Relaxed structures from a DFT study of N on S's site in free-standing monolayer 2H-MoS2

They can include metastable forms and reference structures, such as a clean host or a free molecule. Learned potentials proposed many of the starting structures, and made any amorphous part.

A slab (Mo36NS71, charge +1), relaxed in rev-vdW-DF2:
108
Lattice="19.0201 0 0 -9.5101 16.4719 0 0 0 19" pbc="T T F"
S 0.002 1.829 7.809
S 3.185 1.827 8.017
S 6.351 1.828 8.045
S 9.51 1.833 8.049
S 12.671 1.829 8.044
S 15.838 1.825 8.013
S -1.587 4.589 8.013
S 1.588 4.589 8.016
S 4.76 4.578 8.041
S 14.26 4.579 8.039
S -3.174 7.33 8.044
S 0 7.343 8.028
S 3.174 7.331 8.044
S -4.757 10.065 8.05
S -1.587 10.073 8.044
S 1.586 10.073 8.043
S 4.757 10.065 8.049
S -6.333 12.804 8.047
S -3.165 12.807 8.045
S -0.001 12.812 8.045
S 3.165 12.807 8.043
S 6.333 12.803 8.044
S 9.51 12.807 8.041
S -7.914 15.548 8.018
S -4.737 15.546 8.03
S 4.736 15.546 8.028
S 7.916 15.547 8.016
S -1.579 15.554 8.044
S 1.578 15.555 8.044
S 7.927 4.578 8.051
S 11.093 4.578 8.05
S 6.344 7.321 8.051
S 9.51 7.321 8.055
S 12.676 7.322 8.051
S 7.927 10.063 8.051
S 11.094 10.064 8.051
Mo 0 0.078 9.532
Mo -1.519 2.707 9.528
Mo 1.518 2.707 9.533
Mo 9.51 0.001 9.616
Mo 4.751 2.739 9.597
Mo 7.926 2.747 9.617
Mo 11.095 2.746 9.616
Mo 14.272 2.739 9.595
Mo -3.161 5.488 9.595
Mo 0 5.5 9.58
Mo 3.162 5.49 9.596
Mo 6.337 5.489 9.617
Mo 9.51 5.491 9.622
Mo 12.683 5.489 9.616
Mo -4.756 8.235 9.617
Mo -1.584 8.239 9.607
Mo 1.583 8.24 9.607
Mo 4.757 8.236 9.617
Mo 7.925 8.236 9.622
Mo 11.095 8.237 9.622
Mo -6.341 10.981 9.618
Mo -3.171 10.981 9.616
Mo 0 10.982 9.614
Mo 3.171 10.981 9.615
Mo 6.341 10.98 9.617
Mo 9.51 10.986 9.617
Mo -7.923 13.735 9.598
Mo -4.751 13.726 9.609
Mo -1.584 13.726 9.615
Mo 1.584 13.726 9.613
Mo 4.751 13.726 9.607
Mo 7.921 13.734 9.597
Mo -6.332 16.469 9.583
Mo -3.168 16.469 9.609
Mo 3.168 16.469 9.607
Mo 6.333 16.468 9.58
N -0.001 1.831 10.454
S 3.126 1.827 11.129
S 15.897 1.826 11.127
S -1.558 4.537 11.127
S 1.558 4.54 11.127
S -7.944 15.599 11.129
S 7.943 15.598 11.127
S 6.332 1.827 11.175
S 9.511 1.83 11.186
S 12.69 1.827 11.172
S 4.741 4.568 11.171
S 7.922 4.575 11.188
S 11.099 4.574 11.187
S 14.279 4.567 11.169
S -3.162 7.313 11.173
S 0 7.318 11.169
S 3.163 7.316 11.173
S 6.337 7.318 11.188
S 9.51 7.321 11.191
S 12.683 7.318 11.187
S -4.755 10.066 11.186
S -1.584 10.066 11.181
S 1.584 10.066 11.182
S 4.755 10.066 11.186
S 7.926 10.07 11.188
S 11.094 10.07 11.189
S -6.342 12.821 11.175
S -3.17 12.812 11.183
S 0 12.811 11.183
S 3.17 12.812 11.181
S 6.341 12.821 11.174
S 9.509 12.828 11.171
S -4.757 15.559 11.171
S -1.585 15.556 11.182
S 1.586 15.556 11.181
S 4.758 15.559 11.168

A slab (Mo81NS161, charge +1), relaxed in r2SCAN+rVV10:
243
Lattice="28.5506 0 0 -14.2753 24.7256 0 0 0 19" pbc="T T F"
S 0.001 1.831 7.814
S 3.186 1.827 8.029
S 25.366 1.827 8.027
S -1.589 4.592 8.027
S 1.589 4.592 8.028
S 0 7.35 8.043
S -12.679 23.801 8.029
S -9.496 23.798 8.045
S 9.496 23.798 8.043
S 12.679 23.801 8.028
S 6.356 1.828 8.06
S 9.522 1.833 8.069
S 12.69 1.834 8.073
S 15.86 1.834 8.072
S 19.029 1.833 8.068
S 22.194 1.828 8.058
S 4.763 4.581 8.055
S 7.935 4.581 8.066
S 11.105 4.581 8.072
S 14.275 4.581 8.074
S 17.446 4.581 8.072
S 20.616 4.581 8.065
S 23.788 4.581 8.054
S -3.175 7.338 8.058
S 3.176 7.338 8.059
S 6.349 7.328 8.066
S 9.519 7.327 8.072
S 12.69 7.327 8.074
S 15.861 7.327 8.073
S 19.031 7.328 8.071
S 22.202 7.329 8.065
S -4.763 10.077 8.068
S -1.588 10.085 8.062
S 1.588 10.085 8.062
S 4.763 10.077 8.068
S 7.934 10.074 8.072
S 11.104 10.073 8.074
S 14.275 10.073 8.074
S 17.446 10.074 8.073
S 20.617 10.074 8.072
S -6.347 12.821 8.072
S -3.175 12.824 8.069
S 0 12.826 8.067
S 3.175 12.824 8.069
S 6.347 12.821 8.072
S 9.519 12.82 8.073
S 12.69 12.82 8.074
S 15.861 12.82 8.074
S 19.032 12.82 8.074
S -7.932 15.566 8.073
S -4.76 15.567 8.072
S -1.587 15.569 8.071
S 1.587 15.569 8.07
S 4.76 15.567 8.071
S 7.932 15.566 8.072
S 11.104 15.565 8.072
S 14.276 15.565 8.072
S 17.447 15.566 8.073
S -9.516 18.31 8.069
S -6.343 18.312 8.07
S -3.172 18.314 8.071
S 0 18.315 8.071
S 3.172 18.314 8.07
S 6.343 18.312 8.069
S 9.516 18.31 8.068
S 12.689 18.311 8.066
S 15.862 18.311 8.067
S -11.094 21.054 8.06
S -7.922 21.055 8.063
S -4.754 21.06 8.068
S -1.585 21.063 8.071
S 1.585 21.063 8.071
S 4.754 21.06 8.067
S 7.922 21.055 8.062
S 11.095 21.054 8.059
S 14.276 21.058 8.055
S -6.334 23.806 8.063
S -3.169 23.811 8.07
S 0 23.811 8.072
S 3.168 23.811 8.069
S 6.334 23.806 8.062
Mo 0 0.084 9.528
Mo -1.513 2.705 9.527
Mo 1.513 2.705 9.528
Mo 9.519 0.001 9.624
Mo 12.69 0.002 9.628
Mo 15.861 0.002 9.627
Mo 19.032 0.001 9.622
Mo 4.753 2.739 9.598
Mo 7.931 2.748 9.62
Mo 11.103 2.749 9.628
Mo 14.275 2.749 9.629
Mo 17.448 2.749 9.627
Mo 20.62 2.748 9.619
Mo 23.798 2.739 9.596
Mo -3.163 5.494 9.596
Mo 0 5.503 9.581
Mo 3.163 5.494 9.597
Mo 6.34 5.492 9.618
Mo 9.516 5.495 9.627
Mo 12.689 5.496 9.63
Mo 15.862 5.496 9.629
Mo 19.035 5.495 9.626
Mo 22.21 5.492 9.617
Mo -4.759 8.241 9.619
Mo -1.585 8.247 9.61
Mo 1.585 8.247 9.61
Mo 4.759 8.242 9.62
Mo 7.931 8.241 9.626
Mo 11.103 8.242 9.629
Mo 14.275 8.242 9.63
Mo 17.447 8.242 9.629
Mo 20.62 8.241 9.626
Mo -6.346 10.988 9.627
Mo -3.174 10.99 9.623
Mo 0 10.993 9.62
Mo 3.174 10.99 9.623
Mo 6.346 10.988 9.627
Mo 9.518 10.988 9.629
Mo 12.69 10.989 9.63
Mo 15.861 10.989 9.63
Mo 19.033 10.988 9.629
Mo -7.933 13.735 9.629
Mo -4.76 13.736 9.627
Mo -1.587 13.737 9.625
Mo 1.587 13.737 9.625
Mo 4.76 13.736 9.627
Mo 7.933 13.735 9.629
Mo 11.104 13.736 9.629
Mo 14.275 13.736 9.63
Mo 17.446 13.736 9.63
Mo -9.518 16.483 9.628
Mo -6.346 16.482 9.628
Mo -3.173 16.483 9.627
Mo 0 16.484 9.627
Mo 3.173 16.483 9.627
Mo 6.346 16.482 9.627
Mo 9.518 16.483 9.627
Mo 12.69 16.484 9.627
Mo 15.861 16.484 9.627
Mo -11.104 19.23 9.621
Mo -7.931 19.229 9.624
Mo -4.758 19.23 9.626
Mo -1.586 19.231 9.627
Mo 1.586 19.231 9.627
Mo 4.758 19.23 9.625
Mo 7.931 19.229 9.623
Mo 11.104 19.23 9.62
Mo 14.275 19.236 9.618
Mo -12.685 21.987 9.598
Mo -9.512 21.977 9.612
Mo -6.342 21.977 9.621
Mo -3.171 21.979 9.626
Mo 0 21.979 9.627
Mo 3.171 21.979 9.625
Mo 6.342 21.977 9.62
Mo 9.512 21.977 9.61
Mo 12.685 21.987 9.597
Mo -11.096 24.722 9.583
Mo -7.927 24.722 9.612
Mo 7.927 24.722 9.61
Mo 11.096 24.721 9.581
N 0 1.832 10.453
S 3.123 1.828 11.115
S 25.428 1.828 11.114
S -1.558 4.538 11.114
S 1.558 4.538 11.114
S -12.711 23.855 11.115
S 12.71 23.855 11.114
S 6.335 1.828 11.163
S 9.514 1.832 11.18
S 12.689 1.833 11.184
S 15.862 1.833 11.184
S 19.037 1.832 11.179
S 22.216 1.828 11.162
S 4.742 4.57 11.158
S 7.925 4.578 11.178
S 11.102 4.58 11.184
S 14.275 4.58 11.185
S 17.449 4.58 11.184
S 20.626 4.578 11.177
S 23.809 4.569 11.156
S -3.164 7.319 11.162
S 0 7.322 11.157
S 3.164 7.32 11.162
S 6.341 7.322 11.177
S 9.516 7.326 11.184
S 12.689 7.327 11.186
S 15.862 7.327 11.186
S 19.035 7.325 11.183
S 22.21 7.322 11.177
S -4.758 10.071 11.179
S -1.585 10.073 11.174
S 1.585 10.073 11.174
S 4.758 10.071 11.179
S 7.931 10.072 11.184
S 11.104 10.073 11.186
S 14.275 10.073 11.186
S 17.447 10.073 11.186
S 20.62 10.071 11.184
S -6.345 12.819 11.184
S -3.173 12.82 11.181
S 0 12.821 11.18
S 3.173 12.82 11.181
S 6.346 12.82 11.184
S 9.518 12.82 11.185
S 12.69 12.82 11.186
S 15.861 12.82 11.186
S 19.033 12.82 11.186
S -7.932 15.568 11.184
S -4.759 15.567 11.184
S -1.586 15.568 11.182
S 1.587 15.568 11.182
S 4.759 15.568 11.183
S 7.932 15.568 11.184
S 11.105 15.569 11.184
S 14.275 15.569 11.184
S 17.446 15.569 11.184
S -9.519 18.317 11.181
S -6.345 18.315 11.182
S -3.173 18.315 11.183
S 0 18.315 11.183
S 3.173 18.315 11.182
S 6.346 18.315 11.181
S 9.519 18.317 11.179
S 12.691 18.321 11.178
S 15.86 18.321 11.178
S -11.105 21.073 11.164
S -7.93 21.063 11.175
S -4.758 21.063 11.181
S -1.586 21.063 11.183
S 1.586 21.063 11.182
S 4.759 21.063 11.179
S 7.93 21.064 11.174
S 11.104 21.073 11.162
S 14.275 21.081 11.158
S -9.52 23.812 11.159
S -6.345 23.809 11.175
S -3.173 23.811 11.182
S 0 23.811 11.183
S 3.173 23.811 11.181
S 6.346 23.809 11.173
S 9.52 23.812 11.157

A slab (Mo36NS71, net moment 1 μB), relaxed in rev-vdW-DF2:
108
Lattice="19.0201 0 0 -9.5101 16.4719 0 0 0 19" pbc="T T F"
S 0 1.83 7.812
S 3.178 1.83 8.003
S 6.345 1.83 8.039
S 9.51 1.832 8.048
S 12.676 1.83 8.039
S 15.842 1.829 8.003
S -1.588 4.583 8.003
S 1.589 4.583 8.003
S 4.759 4.578 8.034
S 7.926 4.576 8.049
S 11.094 4.576 8.049
S 14.261 4.578 8.033
S -3.172 7.325 8.039
S 0 7.335 8.025
S 3.172 7.325 8.039
S 6.342 7.322 8.05
S 12.679 7.322 8.049
S -4.756 10.065 8.048
S -1.586 10.07 8.043
S 1.586 10.07 8.043
S 4.757 10.065 8.048
S 7.925 10.064 8.049
S 11.095 10.065 8.049
S -6.337 12.808 8.039
S -3.167 12.809 8.044
S 0 12.811 8.045
S 3.167 12.809 8.043
S 6.338 12.808 8.039
S 9.51 12.807 8.034
S -4.743 15.55 8.025
S 4.743 15.55 8.024
S -7.92 15.55 8.003
S -1.581 15.556 8.044
S 1.581 15.556 8.043
S 7.921 15.55 8.003
S 9.51 7.321 8.054
Mo 0 0.083 9.52
Mo -1.513 2.704 9.519
Mo 1.513 2.704 9.52
Mo 3.168 0.001 9.573
Mo 6.337 -0.001 9.605
Mo 9.51 0.001 9.614
Mo 12.683 -0.001 9.604
Mo 15.852 0.001 9.573
Mo 4.744 2.743 9.592
Mo 7.922 2.745 9.615
Mo 11.098 2.745 9.614
Mo 14.277 2.743 9.591
Mo -3.162 5.482 9.591
Mo 0 5.489 9.573
Mo 3.162 5.482 9.592
Mo 6.336 5.488 9.613
Mo 9.51 5.49 9.62
Mo 12.684 5.488 9.613
Mo -4.753 8.233 9.614
Mo -1.583 8.234 9.604
Mo 1.583 8.234 9.605
Mo 4.753 8.233 9.615
Mo 7.924 8.236 9.62
Mo 11.096 8.236 9.62
Mo -6.341 10.984 9.615
Mo -3.17 10.981 9.614
Mo 0 10.981 9.613
Mo 3.171 10.981 9.614
Mo 6.341 10.984 9.614
Mo 9.51 10.986 9.613
Mo -7.928 13.738 9.592
Mo -4.756 13.729 9.605
Mo -1.585 13.727 9.613
Mo 1.585 13.727 9.613
Mo 4.756 13.729 9.604
Mo 7.928 13.738 9.591
N 0 1.83 10.498
S 3.111 1.83 11.127
S 15.91 1.83 11.127
S -1.555 4.524 11.127
S 1.555 4.524 11.127
S -7.955 15.608 11.127
S 7.955 15.608 11.127
S 6.322 1.829 11.172
S 9.51 1.83 11.182
S 12.698 1.829 11.171
S 4.737 4.565 11.167
S 7.919 4.573 11.184
S 11.101 4.573 11.184
S 14.283 4.565 11.167
S -3.16 7.306 11.171
S 0 7.304 11.163
S 3.16 7.306 11.171
S 6.335 7.317 11.184
S 9.51 7.321 11.188
S 12.685 7.317 11.184
S -4.755 10.066 11.182
S -1.584 10.061 11.178
S 1.584 10.061 11.178
S 4.755 10.066 11.182
S 7.926 10.072 11.184
S 11.094 10.072 11.184
S -6.348 12.828 11.172
S -3.174 12.815 11.179
S 0 12.811 11.181
S 3.174 12.815 11.178
S 6.348 12.828 11.171
S 9.51 12.832 11.167
S -4.77 15.565 11.163
S -1.59 15.559 11.179
S 1.59 15.559 11.178
S 4.77 15.565 11.163

A slab (Mo81NS161, net moment 1 μB), relaxed in r2SCAN+rVV10:
243
Lattice="28.5506 0 0 -14.2753 24.7256 0 0 0 19" pbc="T T F"
S 0 1.831 7.816
S 3.179 1.83 8.011
S 25.371 1.83 8.011
S -1.589 4.585 8.011
S 1.589 4.585 8.011
S 4.76 4.58 8.044
S 23.79 4.58 8.045
S 0 7.34 8.036
S 14.275 21.06 8.044
S -12.685 23.804 8.011
S -9.505 23.803 8.036
S 9.505 23.803 8.036
S 12.685 23.804 8.011
S 6.348 1.83 8.051
S 9.517 1.832 8.066
S 12.689 1.832 8.071
S 15.862 1.832 8.072
S 19.034 1.832 8.067
S 22.203 1.83 8.051
S 7.931 4.579 8.063
S 11.103 4.579 8.07
S 14.275 4.579 8.073
S 17.448 4.579 8.071
S 20.62 4.579 8.064
S -3.173 7.33 8.051
S 3.173 7.33 8.051
S 6.345 7.326 8.063
S 9.516 7.326 8.07
S 12.689 7.326 8.073
S 15.862 7.326 8.073
S 19.034 7.326 8.071
S 22.206 7.326 8.063
S -4.759 10.073 8.066
S -1.587 10.079 8.06
S 1.587 10.079 8.059
S 4.759 10.073 8.066
S 7.931 10.073 8.07
S 11.103 10.073 8.072
S 14.275 10.073 8.073
S 17.448 10.073 8.073
S 20.62 10.073 8.071
S -6.345 12.82 8.071
S -3.173 12.822 8.069
S 0 12.824 8.067
S 3.173 12.822 8.069
S 6.345 12.82 8.071
S 9.517 12.821 8.072
S 12.689 12.821 8.073
S 15.861 12.821 8.073
S 19.034 12.82 8.072
S -7.931 15.568 8.071
S -4.759 15.568 8.071
S -1.586 15.569 8.071
S 1.586 15.569 8.071
S 4.759 15.568 8.071
S 7.931 15.568 8.071
S 11.103 15.568 8.071
S 14.275 15.569 8.07
S 17.447 15.568 8.071
S -9.517 18.315 8.066
S -6.344 18.314 8.069
S -3.172 18.315 8.071
S 0 18.315 8.071
S 3.172 18.315 8.071
S 6.344 18.314 8.069
S 9.517 18.315 8.066
S 12.689 18.315 8.063
S 15.862 18.315 8.063
S -11.1 21.06 8.051
S -7.926 21.059 8.06
S -4.756 21.061 8.067
S -1.585 21.062 8.071
S 1.586 21.063 8.071
S 4.756 21.061 8.067
S 7.926 21.059 8.06
S 11.1 21.06 8.051
S -6.339 23.808 8.06
S -3.171 23.81 8.069
S 0 23.81 8.071
S 3.171 23.81 8.069
S 6.339 23.808 8.06
Mo 0 0.086 9.513
Mo -1.511 2.704 9.513
Mo 1.512 2.704 9.513
Mo 3.169 0.002 9.57
Mo 6.34 -0.001 9.605
Mo 9.515 0 9.621
Mo 12.688 0 9.626
Mo 15.862 0 9.627
Mo 19.036 0 9.621
Mo 22.211 -0.001 9.605
Mo 25.382 0.002 9.57
Mo 4.744 2.743 9.589
Mo 7.924 2.746 9.616
Mo 11.1 2.747 9.625
Mo 14.275 2.747 9.628
Mo 17.451 2.747 9.626
Mo 20.627 2.746 9.617
Mo 23.806 2.744 9.589
Mo -3.162 5.484 9.589
Mo 0 5.491 9.57
Mo 3.162 5.484 9.589
Mo 6.337 5.49 9.613
Mo 9.513 5.493 9.624
Mo 12.688 5.494 9.628
Mo 15.863 5.494 9.628
Mo 19.038 5.493 9.625
Mo 22.213 5.49 9.613
Mo -4.754 8.236 9.617
Mo -1.583 8.238 9.605
Mo 1.583 8.238 9.605
Mo 4.754 8.236 9.616
Mo 7.927 8.239 9.624
Mo 11.101 8.241 9.627
Mo 14.275 8.242 9.629
Mo 17.449 8.241 9.628
Mo 20.623 8.239 9.624
Mo -6.343 10.987 9.625
Mo -3.171 10.987 9.621
Mo 0 10.988 9.618
Mo 3.171 10.987 9.621
Mo 6.343 10.987 9.625
Mo 9.516 10.988 9.627
Mo 12.689 10.989 9.628
Mo 15.862 10.989 9.629
Mo 19.035 10.988 9.628
Mo -7.931 13.736 9.627
Mo -4.758 13.736 9.626
Mo -1.586 13.736 9.625
Mo 1.586 13.736 9.625
Mo 4.758 13.736 9.626
Mo 7.931 13.736 9.627
Mo 11.103 13.738 9.628
Mo 14.275 13.738 9.628
Mo 17.447 13.738 9.628
Mo -9.518 16.486 9.625
Mo -6.345 16.484 9.626
Mo -3.173 16.484 9.627
Mo 0 16.483 9.627
Mo 3.173 16.484 9.627
Mo 6.345 16.484 9.626
Mo 9.518 16.486 9.625
Mo 12.69 16.488 9.624
Mo 15.861 16.488 9.624
Mo -11.106 19.238 9.616
Mo -7.932 19.233 9.621
Mo -4.759 19.231 9.625
Mo -1.586 19.231 9.627
Mo 1.586 19.231 9.627
Mo 4.759 19.231 9.625
Mo 7.932 19.233 9.621
Mo 11.106 19.238 9.616
Mo 14.275 19.24 9.613
Mo -12.693 21.992 9.589
Mo -9.519 21.983 9.605
Mo -6.346 21.979 9.618
Mo -3.173 21.979 9.625
Mo 0 21.979 9.627
Mo 3.173 21.979 9.625
Mo 6.346 21.979 9.618
Mo 9.519 21.983 9.605
Mo 12.693 21.992 9.589
N 0 1.832 10.487
S 3.108 1.831 11.112
S 25.443 1.831 11.112
S -1.554 4.523 11.112
S 1.554 4.523 11.112
S 0 7.305 11.15
S -9.535 23.82 11.15
S -12.721 23.866 11.112
S 12.722 23.866 11.112
S 6.321 1.83 11.159
S 9.507 1.832 11.177
S 12.687 1.832 11.182
S 15.864 1.832 11.182
S 19.043 1.832 11.177
S 22.229 1.83 11.159
S 4.736 4.566 11.153
S 7.919 4.575 11.174
S 11.098 4.578 11.181
S 14.275 4.579 11.183
S 17.452 4.578 11.182
S 20.631 4.575 11.174
S 23.814 4.566 11.154
S -3.159 7.307 11.159
S 3.159 7.307 11.159
S 6.336 7.318 11.173
S 9.512 7.323 11.181
S 12.688 7.325 11.183
S 15.863 7.325 11.184
S 19.038 7.323 11.181
S 22.215 7.318 11.174
S -4.754 10.065 11.177
S -1.584 10.063 11.17
S 1.584 10.063 11.17
S 4.754 10.065 11.176
S 7.928 10.07 11.181
S 11.102 10.072 11.183
S 14.275 10.073 11.184
S 17.449 10.073 11.184
S 20.623 10.07 11.182
S -6.344 12.818 11.182
S -3.171 12.817 11.18
S 0 12.816 11.178
S 3.171 12.817 11.18
S 6.344 12.818 11.182
S 9.517 12.821 11.183
S 12.689 12.822 11.183
S 15.861 12.822 11.184
S 19.034 12.821 11.183
S -7.932 15.57 11.182
S -4.759 15.568 11.182
S -1.586 15.567 11.182
S 1.586 15.567 11.182
S 4.759 15.568 11.182
S 7.932 15.57 11.182
S 11.105 15.572 11.181
S 14.275 15.573 11.181
S 17.446 15.572 11.181
S -9.522 18.323 11.177
S -6.348 18.318 11.18
S -3.174 18.316 11.182
S 0 18.315 11.182
S 3.174 18.316 11.182
S 6.348 18.318 11.18
S 9.522 18.323 11.177
S 12.692 18.327 11.174
S 15.859 18.327 11.174
S -11.113 21.083 11.159
S -7.938 21.07 11.17
S -4.762 21.065 11.178
S -1.587 21.063 11.182
S 1.587 21.063 11.182
S 4.762 21.065 11.178
S 7.938 21.07 11.17
S 11.113 21.083 11.159
S 14.275 21.088 11.153
S -6.354 23.813 11.17
S -3.176 23.811 11.18
S 0 23.811 11.182
S 3.176 23.811 11.18
S 6.355 23.813 11.171
S 9.535 23.82 11.15

A slab (Mo36NS71, charge -1), relaxed in rev-vdW-DF2:
108
Lattice="19.0201 0 0 -9.5101 16.4719 0 0 0 19" pbc="T T F"
S 0 1.83 7.809
S 3.169 1.835 8.002
S 6.339 1.83 8.041
S 12.681 1.83 8.04
S 15.851 1.835 8.001
S -1.589 4.573 8.001
S 1.589 4.572 8.002
S 4.76 4.578 8.035
S 14.26 4.578 8.034
S -3.17 7.321 8.041
S 0 7.326 8.029
S 3.17 7.32 8.041
S -1.585 10.068 8.049
S 1.585 10.068 8.049
S -6.34 12.812 8.041
S -3.169 12.811 8.05
S 3.169 12.811 8.049
S 6.341 12.812 8.041
S 9.51 12.806 8.035
S -7.93 15.555 8.002
S -4.751 15.554 8.029
S -1.584 15.556 8.049
S 1.583 15.556 8.049
S 4.751 15.554 8.028
S 7.93 15.555 8.002
S 9.51 1.83 8.053
S 7.926 4.574 8.055
S 11.094 4.575 8.054
S 6.34 7.322 8.055
S 9.51 7.321 8.059
S 12.68 7.322 8.054
S -4.755 10.066 8.054
S 4.755 10.066 8.053
S 7.924 10.065 8.054
S 11.097 10.066 8.055
S 0 12.812 8.052
Mo 0 0.103 9.519
Mo -1.496 2.694 9.518
Mo 1.496 2.694 9.519
Mo 3.159 0.007 9.574
Mo 6.333 0.001 9.609
Mo 9.51 -0.001 9.618
Mo 12.687 0.001 9.607
Mo 15.861 0.007 9.573
Mo 4.741 2.748 9.594
Mo 7.919 2.742 9.618
Mo 11.101 2.742 9.618
Mo 14.279 2.747 9.593
Mo 0 5.478 9.574
Mo 3.165 5.478 9.594
Mo 6.336 5.488 9.616
Mo 9.51 5.488 9.624
Mo 12.684 5.488 9.616
Mo 15.855 5.478 9.593
Mo -4.749 8.232 9.618
Mo -1.582 8.229 9.608
Mo 1.582 8.229 9.608
Mo 4.749 8.233 9.618
Mo 7.923 8.237 9.624
Mo 11.097 8.237 9.624
Mo -6.34 10.988 9.619
Mo -3.17 10.982 9.619
Mo 0 10.98 9.618
Mo 3.17 10.982 9.618
Mo 6.34 10.988 9.618
Mo 9.51 10.986 9.616
Mo -4.759 13.733 9.609
Mo -1.586 13.727 9.618
Mo 1.586 13.727 9.618
Mo 4.759 13.733 9.608
Mo 7.934 13.737 9.594
Mo 11.086 13.737 9.594
N -0.001 1.831 10.559
S 3.095 1.838 11.133
S 15.924 1.838 11.132
S -1.554 4.507 11.132
S 1.554 4.507 11.133
S -7.969 15.618 11.133
S 7.969 15.618 11.133
S 6.314 1.831 11.176
S 9.51 1.829 11.185
S 12.706 1.83 11.175
S 4.736 4.565 11.169
S 7.918 4.571 11.187
S 11.102 4.571 11.187
S 14.285 4.564 11.168
S -3.157 7.298 11.175
S 0 7.291 11.164
S 3.157 7.299 11.175
S 6.333 7.317 11.187
S 9.51 7.321 11.191
S 12.687 7.317 11.187
S -4.754 10.066 11.185
S -1.584 10.057 11.182
S 1.584 10.057 11.182
S 4.754 10.067 11.185
S 7.925 10.074 11.187
S 11.095 10.074 11.187
S -6.353 12.834 11.176
S -3.177 12.817 11.182
S 0 12.812 11.185
S 3.177 12.817 11.181
S 6.353 12.834 11.175
S 9.51 12.834 11.169
S -4.781 15.572 11.165
S -1.593 15.56 11.182
S 1.593 15.56 11.181
S 4.781 15.572 11.163
